Relaxed structures from a DFT study of these cases:
- an antiparallel bilayer of ZrSe2 in AbC AcB stacking; under a vertical pressure of 4 GPa, sites lettered from the bottom, anions in capitals
- an antiparallel bilayer of ZrSe2 midway between AbC AcB and AbC BaC stacking; under a vertical pressure of 4 GPa, sites lettered from the bottom, anions in capitals
- an antiparallel bilayer of ZrSe2 in AbC CbA stacking; under a vertical pressure of 4 GPa, sites lettered from the bottom, anions in capitals
- an antiparallel bilayer of ZrSe2 sliding from AbC AcB to AbC BaC stacking; under a vertical pressure of 4 GPa, sites lettered from the bottom, anions in capitals
- an antiparallel bilayer of ZrSe2 with its upper layer shifted 1/6 of the cell's long diagonal from AbC CbA stacking; under a vertical pressure of 4 GPa, sites lettered from the bottom, anions in capitals
- an antiparallel bilayer of ZrSe2 with its upper layer shifted 5/12 of the cell's long diagonal from AbC CbA stacking; under a vertical pressure of 4 GPa, sites lettered from the bottom, anions in capitals

They can include metastable forms, forms that only their symmetry keeps from distorting, and reference structures, such as a clean host or a free molecule. Many lattices were held, and may come from another functional.

A free-standing sheet (4 Se and 2 Zr atoms), relaxed in r2SCAN+rVV10 under a vertical pressure of 4 GPa:
6
Lattice="3.2835 -1.8957 0 3.2835 1.8957 0 0 0 24" pbc="T T F"
Se 0 0 7.298
Zr 2.189 0 8.839
Se 4.378 0 10.379
Se 4.378 0 13.621
Zr 2.189 0 15.161
Se 0 0 16.702

A free-standing sheet (4 Se and 2 Zr atoms), relaxed in r2SCAN+rVV10 with the layers' lateral shift held under a vertical pressure of 4 GPa:
6
Lattice="3.2835 -1.8957 0 3.2835 1.8957 0 0 0 24" pbc="T T F"
Se 0.004 0 7.403
Zr 2.197 0 8.942
Se 4.366 0 10.485
Se 5.487 0 13.515
Zr 3.271 0 15.058
Se 1.092 0 16.597

A free-standing sheet (4 Se and 2 Zr atoms), relaxed in r2SCAN+rVV10 under a vertical pressure of 4 GPa:
6
Lattice="3.2835 -1.8957 0 3.2835 1.8957 0 0 0 24" pbc="T T F"
Se 0 0 7.525
Zr 2.189 0 9.063
Se 4.378 0 10.61
Se 0 0 13.39
Zr 4.378 0 14.937
Se 2.189 0 16.475

A free-standing sheet (4 Se and 2 Zr atoms), relaxed in r2SCAN+rVV10 with the layers' lateral shift held under a vertical pressure of 4 GPa:
6
Lattice="3.2835 -1.8957 0 3.2835 1.8957 0 0 0 24" pbc="T T F"
Se 6.564 0 7.505
Zr 2.189 0 9.044
Se 4.38 0 10.591
Se 0.541 0 13.409
Zr 4.932 0 14.956
Se 2.736 0 16.494

A free-standing sheet (4 Se and 2 Zr atoms), relaxed in r2SCAN+rVV10 with the layers' lateral shift held under a vertical pressure of 4 GPa:
6
Lattice="3.2835 -1.8957 0 3.2835 1.8957 0 0 0 24" pbc="T T F"
Se 6.565 0 7.488
Zr 2.194 0 9.027
Se 4.375 0 10.573
Se 1.092 0 13.427
Zr 5.477 0 14.973
Se 3.281 0 16.512

A free-standing sheet (2 Se and 1 Zr atoms), relaxed in r2SCAN+rVV10:
3
Lattice="3.2835 -1.8957 0 3.2835 1.8957 0 0 0 24" pbc="T T F"
Se 0 0 10.432
Zr 2.189 0 12
Se 4.378 0 13.568

A free-standing sheet (2 Se and 1 Zr atoms), relaxed in r2SCAN+rVV10:
3
Lattice="3.2605 -1.8957 0 3.2605 1.8957 0 0 0 18" pbc="T T F"
Se 6.518 0 7.426
Zr 2.174 0 9
Se 4.351 0 10.574

A free-standing sheet (4 Se and 2 Zr atoms), relaxed in rev-vdW-DF2 under a vertical pressure of 4 GPa:
6
Lattice="3.2635 -1.8842 0 3.2635 1.8842 0 0 0 24" pbc="T T F"
Se 0 0 7.291
Zr 2.176 0 8.854
Se 4.351 0 10.415
Se 4.351 0 13.585
Zr 2.176 0 15.146
Se 0 0 16.709

A free-standing sheet (4 Se and 2 Zr atoms), relaxed in rev-vdW-DF2 with the layers' lateral shift held under a vertical pressure of 4 GPa:
6
Lattice="3.2635 -1.8842 0 3.2635 1.8842 0 0 0 24" pbc="T T F"
Se 0.003 0 7.391
Zr 2.184 0 8.954
Se 4.34 0 10.518
Se 5.455 0 13.482
Zr 3.249 0 15.047
Se 1.086 0 16.608

A free-standing sheet (4 Se and 2 Zr atoms), relaxed in rev-vdW-DF2 under a vertical pressure of 4 GPa:
6
Lattice="3.2635 -1.8842 0 3.2635 1.8842 0 0 0 24" pbc="T T F"
Se 0 0 7.515
Zr 2.176 0 9.074
Se 4.351 0 10.645
Se 0 0 13.355
Zr 4.351 0 14.926
Se 2.176 0 16.484

A free-standing sheet (4 Se and 2 Zr atoms), relaxed in rev-vdW-DF2 with the layers' lateral shift held under a vertical pressure of 4 GPa:
6
Lattice="3.2635 -1.8842 0 3.2635 1.8842 0 0 0 24" pbc="T T F"
Se 6.524 0 7.494
Zr 2.178 0 9.055
Se 4.353 0 10.625
Se 0.536 0 13.375
Zr 4.905 0 14.946
Se 2.718 0 16.505

A free-standing sheet (4 Se and 2 Zr atoms), relaxed in rev-vdW-DF2 with the layers' lateral shift held under a vertical pressure of 4 GPa:
6
Lattice="3.2635 -1.8842 0 3.2635 1.8842 0 0 0 24" pbc="T T F"
Se 6.524 0 7.477
Zr 2.183 0 9.038
Se 4.347 0 10.607
Se 1.084 0 13.393
Zr 5.446 0 14.962
Se 3.26 0 16.523

A free-standing sheet (2 Se and 1 Zr atoms), relaxed in rev-vdW-DF2:
3
Lattice="3.2635 -1.8842 0 3.2635 1.8842 0 0 0 24" pbc="T T F"
Se 0 0 10.41
Zr 2.176 0 12
Se 4.351 0 13.59

A free-standing sheet (2 Se and 1 Zr atoms), relaxed in rev-vdW-DF2:
3
Lattice="3.2864 -1.8842 0 3.2864 1.8842 0 0 0 18" pbc="T T F"
Se 0.003 0 7.416
Zr 2.191 0 9
Se 4.378 0 10.584

A free-standing sheet (4 Se and 2 Zr atoms), relaxed in optB86b-vdW under a vertical pressure of 4 GPa:
6
Lattice="3.2589 -1.8815 0 3.2589 1.8815 0 0 0 24" pbc="T T F"
Se 0 0 7.286
Zr 2.173 0 8.851
Se 4.345 0 10.414
Se 4.345 0 13.586
Zr 2.173 0 15.149
Se 0 0 16.714

A free-standing sheet (4 Se and 2 Zr atoms), relaxed in optB86b-vdW with the layers' lateral shift held under a vertical pressure of 4 GPa:
6
Lattice="3.2589 -1.8815 0 3.2589 1.8815 0 0 0 24" pbc="T T F"
Se 0.003 0 7.386
Zr 2.181 0 8.95
Se 4.333 0 10.517
Se 5.447 0 13.483
Zr 3.245 0 15.05
Se 1.084 0 16.614

A free-standing sheet (4 Se and 2 Zr atoms), relaxed in optB86b-vdW under a vertical pressure of 4 GPa:
6
Lattice="3.2589 -1.8815 0 3.2589 1.8815 0 0 0 24" pbc="T T F"
Se 0 0 7.509
Zr 2.173 0 9.071
Se 4.345 0 10.644
Se 0 0 13.356
Zr 4.345 0 14.929
Se 2.173 0 16.49

A free-standing sheet (4 Se and 2 Zr atoms), relaxed in optB86b-vdW with the layers' lateral shift held under a vertical pressure of 4 GPa:
6
Lattice="3.2589 -1.8815 0 3.2589 1.8815 0 0 0 24" pbc="T T F"
Se 6.515 0 7.489
Zr 2.175 0 9.051
Se 4.347 0 10.624
Se 0.535 0 13.376
Zr 4.897 0 14.949
Se 2.715 0 16.511

A free-standing sheet (4 Se and 2 Zr atoms), relaxed in optB86b-vdW with the layers' lateral shift held under a vertical pressure of 4 GPa:
6
Lattice="3.2589 -1.8815 0 3.2589 1.8815 0 0 0 24" pbc="T T F"
Se 6.515 0 7.471
Zr 2.18 0 9.034
Se 4.341 0 10.606
Se 1.082 0 13.394
Zr 5.438 0 14.966
Se 3.256 0 16.529

A free-standing sheet (2 Se and 1 Zr atoms), relaxed in optB86b-vdW:
3
Lattice="3.2817 -1.8815 0 3.2817 1.8815 0 0 0 18" pbc="T T F"
Se 0.003 0 7.414
Zr 2.188 0 9
Se 4.372 0 10.586

A free-standing sheet (4 Se and 2 Zr atoms), relaxed in LDA under a vertical pressure of 4 GPa:
6
Lattice="3.2124 -1.8547 0 3.2124 1.8547 0 0 0 24" pbc="T T F"
Se 0 0 7.367
Zr 2.142 0 8.917
Se 4.283 0 10.464
Se 4.283 0 13.536
Zr 2.142 0 15.083
Se 0 0 16.633

A free-standing sheet (4 Se and 2 Zr atoms), relaxed in LDA with the layers' lateral shift held under a vertical pressure of 4 GPa:
6
Lattice="3.2124 -1.8547 0 3.2124 1.8547 0 0 0 24" pbc="T T F"
Se 0.002 0 7.462
Zr 2.148 0 9.011
Se 4.274 0 10.564
Se 5.367 0 13.436
Zr 3.2 0 14.989
Se 1.07 0 16.537

A free-standing sheet (4 Se and 2 Zr atoms), relaxed in LDA under a vertical pressure of 4 GPa:
6
Lattice="3.2124 -1.8547 0 3.2124 1.8547 0 0 0 24" pbc="T T F"
Se 0 0 7.582
Zr 2.142 0 9.128
Se 4.283 0 10.689
Se 0 0 13.311
Zr 4.283 0 14.873
Se 2.142 0 16.416

A free-standing sheet (4 Se and 2 Zr atoms), relaxed in LDA with the layers' lateral shift held under a vertical pressure of 4 GPa:
6
Lattice="3.2124 -1.8547 0 3.2124 1.8547 0 0 0 24" pbc="T T F"
Se 6.421 0 7.562
Zr 2.145 0 9.109
Se 4.283 0 10.669
Se 0.528 0 13.331
Zr 4.828 0 14.892
Se 2.675 0 16.437

A free-standing sheet (4 Se and 2 Zr atoms), relaxed in LDA with the layers' lateral shift held under a vertical pressure of 4 GPa:
6
Lattice="3.2124 -1.8547 0 3.2124 1.8547 0 0 0 24" pbc="T T F"
Se 6.421 0 7.546
Zr 2.15 0 9.093
Se 4.278 0 10.653
Se 1.066 0 13.347
Zr 5.362 0 14.907
Se 3.209 0 16.454

A free-standing sheet (4 Se and 2 Zr atoms), relaxed in r2SCAN+rVV10 with the layers' lateral shift held under a vertical pressure of 4 GPa:
6
Lattice="3.2835 -1.8957 0 3.2835 1.8957 0 0 0 24" pbc="T T F"
Se 3.282 1.893 7.45
Zr 2.193 -0.008 8.989
Se 4.376 0.011 10.533
Se 1.092 0.462 13.467
Zr 5.476 0.482 15.011
Se 3.282 0.477 16.55
